Relaxed crystal structures

ErPdTl (P-62m), relaxed in PBE:
{"group": "P-62m", "cell": {"a": 7.845, "c": 3.748}, "sites": [["Er", "3f", 0.4023, 0, 0], ["Pd", "1a", 0, 0, 0], ["Pd", "2d", "1/3", "2/3", 0.5], ["Tl", "3g", 0.7309, 0, 0.5]]}

ErPdBi (F-43m), relaxed in PBE:
{"group": "F-43m", "cell": {"a": 6.691}, "sites": [["Er", "4a", 0, 0, 0], ["Bi", "4b", 0.5, 0.5, 0.5], ["Pd", "4c", 0.25, 0.25, 0.25]]}

Cs2Pd (P63/mmc), relaxed in PBE:
{"group": "P6_3/mmc", "cell": {"a": 5.984, "c": 8.576}, "sites": [["Cs", "2a", 0, 0, 0], ["Cs", "2d", "1/3", "2/3", 0.75], ["Pd", "2c", "1/3", "2/3", 0.25]]}

Cs3PdAu (Pnma), relaxed in PBE:
{"group": "Pnma", "cell": {"a": 13.916, "b": 5.282, "c": 13.304}, "sites": [["Pd", "4c", 0.9981, 0.25, 0.2992], ["Au", "4c", 0.2984, 0.25, 0.4932], ["Cs", "4c", 0.039, 0.25, 0.8691], ["Cs", "4c", 0.901, 0.25, 0.5597], ["Cs", "4c", 0.239, 0.25, 0.198]]}

Cs3K3Pd2Pt (P-62m), relaxed in PBE:
{"group": "P-62m", "cell": {"a": 8.827, "c": 5.31}, "sites": [["Cs", "3f", 0.4085, 0, 0], ["Pt", "1a", 0, 0, 0], ["Pd", "2d", "1/3", "2/3", 0.5], ["K", "3g", 0.746, 0, 0.5]]}

CsKPd (P-62m), relaxed in PBE:
{"group": "P-62m", "cell": {"a": 8.914, "c": 5.397}, "sites": [["Cs", "3f", 0.4164, 0, 0], ["Pd", "1a", 0, 0, 0], ["Pd", "2d", "1/3", "2/3", 0.5], ["K", "3g", 0.742, 0, 0.5]]}

Cs2KPdAu (P63/mmc), relaxed in PBE:
{"group": "P6_3/mmc", "cell": {"a": 5.773, "c": 14.837}, "sites": [["Au", "2a", 0, 0, 0], ["K", "2b", 0, 0, 0.25], ["Cs", "4f", "1/3", "2/3", 0.0983], ["Pd", "2d", "1/3", "2/3", 0.75]]}

RbKPd (Pnma), relaxed in PBE:
{"group": "Pnma", "cell": {"a": 8.807, "b": 5.29, "c": 10.111}, "sites": [["Pd", "4c", 0.2356, 0.25, 0.1134], ["K", "4c", 0.3525, 0.25, 0.4279], ["Rb", "4c", 0.4764, 0.25, 0.826]]}

Cs6Pd2Pt (P-3m1), relaxed in PBE:
{"group": "P-3m1", "cell": {"a": 5.951, "c": 14.619}, "sites": [["Pt", "1a", 0, 0, 0], ["Pd", "2d", "1/3", "2/3", 0.3292], ["Cs", "2c", 0, 0, 0.2426], ["Cs", "2d", "1/3", "2/3", 0.0774], ["Cs", "2d", "1/3", "2/3", 0.5849]]}

Rb6Pd2Pt (P-3m1), relaxed in PBE:
{"group": "P-3m1", "cell": {"a": 5.749, "c": 14.118}, "sites": [["Pt", "1a", 0, 0, 0], ["Pd", "2d", "1/3", "2/3", 0.3305], ["Rb", "2c", 0, 0, 0.2435], ["Rb", "2d", "1/3", "2/3", 0.0779], ["Rb", "2d", "1/3", "2/3", 0.5846]]}
